Relaxed crystal structures

CuIn3Sb2Te2 (P-4m2), relaxed in r2SCANh:
{"group": "P-4m2", "cell": {"a": 4.532, "c": 12.68}, "sites": [["Cu", "1a", 0, 0, 0], ["In", "1d", 0, 0, 0.5], ["In", "2f", 0.5, 0.5, 0.2382], ["Sb", "2g", 0, 0.5, 0.3688], ["Te", "2g", 0, 0.5, 0.8963]]}

CsCuHfTe3 (P21/m), relaxed in r2SCAN+rVV10:
{"group": "P2_1/m", "cell": {"a": 9.854, "b": 4.152, "c": 10.631, "beta": 115.29}, "sites": [["Cs", "2e", 0.2391, 0.25, 0.2631], ["Cu", "2e", 0.084, 0.25, 0.6014], ["Hf", "2e", 0.6943, 0.25, 0.1658], ["Te", "2e", 0.1151, 0.25, 0.858], ["Te", "2e", 0.5245, 0.25, 0.8583], ["Te", "2e", 0.7865, 0.25, 0.4531]]}

Cu2ZnSiTeSe3 (P1), relaxed in r2SCAN+rVV10:
{"group": "P1", "cell": {"a": 5.639, "b": 5.647, "c": 6.89, "alpha": 114.83, "beta": 114.68, "gamma": 89.68}, "sites": [["Cu", "1a", 0, 0, 0], ["Cu", "1a", 0.2553, 0.7861, 0.5253], ["Zn", "1a", 0.782, 0.2565, 0.5208], ["Si", "1a", 0.5224, 0.5222, 0.0049], ["Te", "1a", 0.3873, 0.4008, 0.2609], ["Se", "1a", 0.8839, 0.8755, 0.2486], ["Se", "1a", 0.1578, 0.6381, 0.768], ["Se", "1a", 0.6306, 0.1507, 0.7673]]}
